Relaxed structures: V2MoO6

Films of V2MoO6 with (001) faces were cut to different thicknesses. Each has the bulk's composition, and bare surfaces. The in-plane lattice was held at the bulk's, and all atoms relaxed.

The (001) surface of V2MoO6 (P42/mnm), 4.1 Å film, relaxed in r2SCAN:
9
Lattice="4.6624 0 0 0 4.6624 0 0 0 15.9147" pbc="T T F"
O 1.289 1.289 6.615
O 3.374 3.374 6.615
V 0 0 6.79
O 3.683 0.98 7.957
Mo 2.331 2.331 7.957
O 0.98 3.683 7.957
V 0 0 9.125
O 1.289 1.289 9.299
O 3.374 3.374 9.299

The (001) surface of V2MoO6 (P42/mnm), 4.1 Å film, relaxed in PBEsol:
9
Lattice="4.6628 0 0 0 4.6628 0 0 0 15.9147" pbc="T T F"
O 1.289 1.289 6.628
O 3.374 3.374 6.628
V 0 0 6.792
O 3.683 0.98 7.957
Mo 2.331 2.331 7.957
O 0.98 3.683 7.957
V 0 0 9.123
O 1.289 1.289 9.286
O 3.374 3.374 9.286

The (001) surface of V2MoO6 (P42/mnm), 8.2 Å film, relaxed in r2SCAN:
18
Lattice="4.6624 0 0 0 4.6624 0 0 0 20.0288" pbc="T T F"
O 1.262 1.262 6.492
O 3.4 3.4 6.492
V 0 0 6.913
Mo 2.331 2.331 7.643
O 3.674 0.988 8.041
O 0.988 3.674 8.041
O 1.421 1.421 9.252
O 3.241 3.241 9.252
V 0 0 9.359
V 2.331 2.331 10.67
O 3.753 0.91 10.776
O 0.91 3.753 10.776
O 1.343 1.343 11.988
O 3.319 3.319 11.988
Mo 0 0 12.386
V 2.331 2.331 13.116
O 3.593 1.069 13.537
O 1.069 3.593 13.537

The (001) surface of V2MoO6 (P42/mnm), 12.3 Å film, spin-polarized, relaxed in PBEsol (doubtful):
27
Lattice="4.6628 0 0 0 4.6628 0 0 0 24.1429" pbc="T T F"
O 1.267 1.267 6.5
O 3.396 3.396 6.5
V 0 0 6.87
Mo 2.331 2.331 7.686
O 3.684 0.979 8.005
O 0.979 3.684 8.005
V 0 0 9.323
O 1.393 1.393 9.264
O 3.27 3.27 9.264
O 3.69 0.973 10.693
V 2.331 2.331 10.651
O 0.973 3.69 10.693
Mo 0 0 12.071
O 1.388 1.388 12.071
O 3.275 3.275 12.071
O 3.69 0.973 13.45
O 0.973 3.69 13.45
V 2.331 2.331 13.492
V 0 0 14.82
O 1.393 1.393 14.879
O 3.27 3.27 14.879
O 3.684 0.979 16.138
O 0.979 3.684 16.138
Mo 2.331 2.331 16.457
V 0 0 17.273
O 1.267 1.267 17.643
O 3.396 3.396 17.643

The (001) surface of V2MoO6 (P42/mnm), 12.3 Å film, spin-polarized, relaxed in r2SCAN (second run):
27
Lattice="4.6624 0 0 0 4.6624 0 0 0 24.1429" pbc="T T F"
O 1.311 1.311 6.328
O 3.352 3.352 6.328
V 0 0 6.536
Mo 2.331 2.331 7.574
O 3.731 0.931 7.758
O 0.931 3.731 7.758
O 1.426 1.426 9.132
O 3.237 3.237 9.132
V 0 0 9.27
O 3.71 0.953 10.643
V 2.331 2.331 10.641
O 0.953 3.71 10.643
Mo 0 0 12.071
O 1.385 1.385 12.071
O 3.277 3.277 12.071
O 3.71 0.953 13.5
V 2.331 2.331 13.502
O 0.953 3.71 13.5
V 0 0 14.873
O 1.426 1.426 15.011
O 3.237 3.237 15.011
O 3.731 0.931 16.385
O 0.931 3.731 16.385
Mo 2.331 2.331 16.569
V 0 0 17.607
O 1.311 1.311 17.815
O 3.352 3.352 17.815

The (001) surface of V2MoO6 (P42/mnm), 16.5 Å film, spin-polarized, relaxed in r2SCAN:
36
Lattice="4.6624 0 0 0 4.6624 0 0 0 28.257" pbc="T T F"
O 1.312 1.312 6.224
O 3.351 3.351 6.224
V 0 0 6.443
Mo 2.331 2.331 7.466
O 3.732 0.93 7.66
O 0.93 3.732 7.66
O 1.424 1.424 9.025
O 3.239 3.239 9.025
V 0 0 9.195
O 3.703 0.959 10.546
V 2.331 2.331 10.508
O 0.959 3.703 10.546
O 1.387 1.387 11.932
O 3.276 3.276 11.932
Mo 0 0 11.979
V 2.331 2.331 13.34
O 3.735 0.927 13.406
O 0.927 3.735 13.406
V 0 0 14.917
O 1.404 1.404 14.851
O 3.259 3.259 14.851
O 3.718 0.944 16.325
Mo 2.331 2.331 16.278
O 0.944 3.718 16.325
V 0 0 17.749
O 1.372 1.372 17.711
O 3.29 3.29 17.711
V 2.331 2.331 19.062
O 3.755 0.908 19.232
O 0.908 3.755 19.232
O 1.401 1.401 20.597
O 3.262 3.262 20.597
Mo 0 0 20.791
V 2.331 2.331 21.815
O 3.643 1.02 22.033
O 1.02 3.643 22.033

The (001) surface of V2MoO6 (P42/mnm), 16.5 Å film, spin-polarized, relaxed in PBEsol (doubtful):
36
Lattice="4.6628 0 0 0 4.6628 0 0 0 28.257" pbc="T T F"
O 1.266 1.266 6.487
O 3.397 3.397 6.487
V 0 0 6.871
Mo 2.331 2.331 7.664
O 3.677 0.986 8.007
O 0.986 3.677 8.007
V 0 0 9.318
O 1.395 1.395 9.257
O 3.268 3.268 9.257
V 2.331 2.331 10.62
O 3.701 0.962 10.689
O 0.962 3.701 10.689
O 1.393 1.393 12.041
O 3.269 3.269 12.041
Mo 0 0 12.118
O 3.661 1.001 13.479
V 2.331 2.331 13.516
O 1.001 3.661 13.479
V 0 0 14.741
O 1.33 1.33 14.778
O 3.333 3.333 14.778
Mo 2.331 2.331 16.139
O 3.725 0.938 16.216
O 0.938 3.725 16.216
V 0 0 17.637
O 1.369 1.369 17.568
O 3.294 3.294 17.568
V 2.331 2.331 18.939
O 3.726 0.937 19
O 0.937 3.726 19
O 1.346 1.346 20.25
O 3.317 3.317 20.25
Mo 0 0 20.593
V 2.331 2.331 21.386
O 3.598 1.065 21.77
O 1.065 3.598 21.77
